Relaxed structures from a DFT study of these cases:
- cleavage on the (10-10) plane of BN (P63/mmc); layered hexagonal structure
- the (10-10) surface of BN (P63/mmc); layered hexagonal structure, cut between atomic planes 1.44 Å apart, with B and N outermost on both sides

They can include metastable forms, forms that only their symmetry keeps from distorting, and reference structures, such as a clean host or a free molecule. Many lattices were held, and may come from another functional. Learned potentials proposed many of the starting structures, and made any amorphous part.

A slab (16 B and 16 N atoms), relaxed in r2SCAN+rVV10 with the first 8 atoms held:
32
Lattice="2.4991 0 0 0 6.5261 0 0 0 28.4" pbc="T T F"
N 1.25 1.632 12.743
B 1.25 4.895 12.743
B 0 1.632 13.464
N 0 4.895 13.464
N 0 1.632 14.907
B 0 4.895 14.907
B 1.25 1.632 15.629
N 1.25 4.895 15.629
N 0 1.632 6.243
B 0 4.895 6.361
B 1.25 1.632 6.886
N 1.25 4.895 6.935
N 1.25 1.632 8.412
B 1.25 4.895 8.439
B 0 1.632 9.113
N 0 4.895 9.124
N 0 1.632 10.578
B 0 4.895 10.585
B 1.25 1.632 11.292
N 1.25 4.895 11.293
N 1.25 1.632 17.079
B 1.25 4.895 17.08
B 0 1.632 17.787
N 0 4.895 17.793
N 0 1.632 19.248
B 0 4.895 19.259
B 1.25 1.632 19.933
N 1.25 4.895 19.96
N 1.25 1.632 21.437
B 1.25 4.895 21.486
B 0 1.632 22.01
N 0 4.895 22.128

A slab (16 B and 16 N atoms), relaxed in r2SCAN+rVV10 with the first 8 atoms held:
32
Lattice="2.4991 0 0 0 6.5261 0 0 0 28.4" pbc="T T F"
N 1.25 1.63 12.743
B 1.25 4.893 12.743
B 0 1.63 13.464
N 0 4.893 13.464
N 0 1.63 14.907
B 0 4.893 14.907
B 1.25 1.63 15.628
N 1.25 4.893 15.628
N 0 0.723 6.539
B 0 5.81 6.706
N 1.25 5.137 7.02
B 1.25 1.202 7.097
N 1.25 1.803 8.413
B 1.25 4.75 8.416
B 0 1.828 9.14
N 0 4.684 9.143
N 0 1.766 10.582
B 0 4.775 10.582
B 1.25 1.714 11.302
N 1.25 4.838 11.301
N 1.25 1.685 17.07
B 1.25 4.809 17.069
B 0 1.748 17.789
N 0 4.757 17.789
N 0 1.839 19.228
B 0 4.695 19.231
B 1.25 1.773 19.955
N 1.25 4.72 19.958
B 1.25 5.321 21.274
N 1.25 1.386 21.351
B 0 0.713 21.665
N 0 5.8 21.832

A slab (32 B and 32 N atoms), relaxed in r2SCAN+rVV10 with the first 16 atoms held:
64
Lattice="2.4991 0 0 0 13.0521 0 0 0 28.4" pbc="T T F"
N 1.25 1.63 12.743
B 1.25 4.893 12.743
N 1.25 8.156 12.743
B 1.25 11.419 12.743
B 0 1.63 13.464
N 0 4.893 13.464
B 0 8.156 13.464
N 0 11.419 13.464
N 0 1.63 14.907
B 0 4.893 14.907
N 0 8.156 14.907
B 0 11.419 14.907
B 1.25 1.63 15.628
N 1.25 4.893 15.628
B 1.25 8.156 15.628
N 1.25 11.419 15.628
N 0 0.731 6.539
N 0 7.257 6.539
B 0 5.818 6.706
B 0 12.344 6.706
N 1.25 5.145 7.02
N 1.25 11.671 7.02
B 1.25 1.21 7.097
B 1.25 7.736 7.097
N 1.25 1.811 8.412
B 1.25 4.756 8.415
N 1.25 8.337 8.412
B 1.25 11.283 8.415
B 0 1.835 9.139
N 0 4.689 9.142
B 0 8.361 9.139
N 0 11.215 9.142
N 0 1.77 10.581
B 0 4.777 10.581
N 0 8.296 10.581
B 0 11.303 10.581
B 1.25 1.716 11.302
N 1.25 4.839 11.301
B 1.25 8.242 11.302
N 1.25 11.365 11.301
N 1.25 1.685 17.07
B 1.25 4.808 17.069
N 1.25 8.211 17.07
B 1.25 11.334 17.069
B 0 1.747 17.79
N 0 4.754 17.79
B 0 8.273 17.79
N 0 11.28 17.79
N 0 1.835 19.229
B 0 4.689 19.232
N 0 8.361 19.229
B 0 11.215 19.232
B 1.25 1.767 19.956
N 1.25 4.712 19.959
B 1.25 8.293 19.956
N 1.25 11.238 19.959
B 1.25 5.314 21.275
B 1.25 11.84 21.275
N 1.25 1.379 21.352
N 1.25 7.905 21.352
B 0 0.706 21.665
B 0 7.232 21.665
N 0 5.793 21.833
N 0 12.319 21.833
